Relaxed crystal structures

BaHfSi3S9 (P-6c2), relaxed in r2SCAN:
{"group": "P-6c2", "cell": {"a": 8.352, "c": 12.19}, "sites": [["Ba", "2a", 0, 0, 0], ["Hf", "2c", "1/3", "2/3", 0], ["Si", "6k", 0.4463, 0.0547, 0.25], ["S", "6k", 0.3868, 0.2762, 0.25], ["S", "12l", 0.0908, 0.3922, 0.1079]]}

Ba3Si2O5Br4 (P4212), relaxed in r2SCAN:
{"group": "P42_12", "cell": {"a": 7.887, "c": 23.61}, "sites": [["Ba", "2c", 0, 0.5, 0.0729], ["Ba", "4d", 0, 0, 0.1797], ["Ba", "2c", 0, 0.5, 0.3383], ["Ba", "2c", 0, 0.5, 0.661], ["Ba", "2b", 0, 0, 0.5], ["Si", "8g", 0.2548, 0.1476, 0.0642], ["O", "4e", 0.1919, 0.1919, 0], ["O", "8g", 0.4434, 0.2294, 0.0701], ["O", "8g", 0.128, 0.22, 0.1099], ["Br", "8g", 0.2568, 0.2543, 0.258], ["Br", "8g", 0.249, 0.2497, 0.4193]]}

Ba2CaSi2O5Br4 (P4212), relaxed in r2SCAN:
{"group": "P42_12", "cell": {"a": 7.725, "c": 23.225}, "sites": [["Ca", "2c", 0, 0.5, 0.1317], ["Ba", "4d", 0, 0, 0.1706], ["Ba", "2c", 0, 0.5, 0.342], ["Ba", "2c", 0, 0.5, 0.6624], ["Ca", "2b", 0, 0, 0.5], ["Si", "8g", 0.2665, 0.1737, 0.0658], ["O", "4e", 0.2138, 0.2138, 0], ["O", "8g", 0.4641, 0.2408, 0.0766], ["O", "8g", 0.1404, 0.2554, 0.1122], ["Br", "8g", 0.2554, 0.2622, 0.2564], ["Br", "8g", 0.2055, 0.2025, 0.4208]]}

Ba2LaSi2O2N2F5 (I-4), relaxed in r2SCAN:
{"group": "I-4", "cell": {"a": 4.063, "c": 50.342}, "sites": [["La", "2a", 0, 0, 0], ["La", "2c", 0, 0.5, 0.25], ["Ba", "4f", 0, 0.5, 0.1192], ["Ba", "4f", 0, 0.5, 0.8153], ["Si", "8g", 0.2566, 0.2545, 0.0531], ["N", "4f", 0, 0.5, 0.0348], ["N", "4f", 0, 0.5, 0.9655], ["O", "4e", 0, 0, 0.0715], ["O", "4e", 0, 0, 0.4276], ["F", "4e", 0, 0, 0.145], ["F", "4e", 0, 0, 0.355], ["F", "4e", 0, 0, 0.2239], ["F", "4e", 0, 0, 0.2761], ["F", "4f", 0, 0.5, 0.1851]]}

BaCaLuSi2O2N2F5 (I-4), relaxed in r2SCAN:
{"group": "I-4", "cell": {"a": 3.998, "c": 45.845}, "sites": [["Ca", "2a", 0, 0, 0], ["Ca", "2c", 0, 0.5, 0.25], ["Lu", "4f", 0, 0.5, 0.119], ["Ba", "4f", 0, 0.5, 0.8149], ["Si", "8g", 0.2588, 0.2505, 0.0566], ["N", "4f", 0, 0.5, 0.0384], ["N", "4f", 0, 0.5, 0.963], ["O", "4e", 0, 0, 0.0797], ["O", "4e", 0, 0, 0.4197], ["F", "4e", 0, 0, 0.136], ["F", "4e", 0, 0, 0.3639], ["F", "4e", 0, 0, 0.2211], ["F", "4e", 0, 0, 0.2789], ["F", "4f", 0, 0.5, 0.1695]]}

Ba2LuSi2O6F3 (P4/mmm), relaxed in r2SCAN:
{"group": "P4/mmm", "cell": {"a": 7.349, "c": 9.092}, "sites": [["Lu", "1a", 0, 0, 0], ["Lu", "1d", 0.5, 0.5, 0.5], ["Ba", "4i", 0, 0.5, 0.2579], ["Si", "4j", 0.2828, 0.2828, 0], ["O", "8r", 0.1936, 0.1936, 0.1434], ["O", "4n", 0.2382, 0.5, 0], ["F", "4o", 0.2035, 0.5, 0.5], ["F", "2h", 0.5, 0.5, 0.2691]]}

Ba2LuSi2O2S4F3 (P4/mmm), relaxed in r2SCAN:
{"group": "P4/mmm", "cell": {"a": 8.267, "c": 9.295}, "sites": [["Lu", "1a", 0, 0, 0], ["Lu", "1d", 0.5, 0.5, 0.5], ["Ba", "4i", 0, 0.5, 0.2871], ["Si", "4j", 0.307, 0.307, 0], ["S", "8r", 0.2009, 0.2009, 0.1799], ["O", "4n", 0.2675, 0.5, 0], ["F", "4o", 0.2225, 0.5, 0.5], ["F", "2h", 0.5, 0.5, 0.2763]]}

Ba2LuSi2O2Se4F3 (P4/mmm), relaxed in r2SCAN:
{"group": "P4/mmm", "cell": {"a": 8.527, "c": 9.594}, "sites": [["Lu", "1a", 0, 0, 0], ["Lu", "1d", 0.5, 0.5, 0.5], ["Ba", "4i", 0, 0.5, 0.298], ["Si", "4j", 0.3133, 0.3133, 0], ["Se", "8r", 0.203, 0.203, 0.1858], ["O", "4n", 0.2764, 0.5, 0], ["F", "4o", 0.2256, 0.5, 0.5], ["F", "2h", 0.5, 0.5, 0.2841]]}

BaSrLuSi2O2S4F3 (P-4m2), relaxed in r2SCAN:
{"group": "P-4m2", "cell": {"a": 8.204, "c": 8.995}, "sites": [["Lu", "1a", 0, 0, 0], ["Lu", "1c", 0.5, 0.5, 0.5], ["Sr", "2g", 0, 0.5, 0.29], ["Ba", "2g", 0, 0.5, 0.7163], ["Si", "4h", 0.3062, 0.3062, 0], ["S", "8l", 0.1962, 0.2068, 0.1874], ["O", "4k", 0.2647, 0.5, 0.9929], ["F", "4k", 0.2168, 0.5, 0.4914], ["F", "2f", 0.5, 0.5, 0.2696]]}
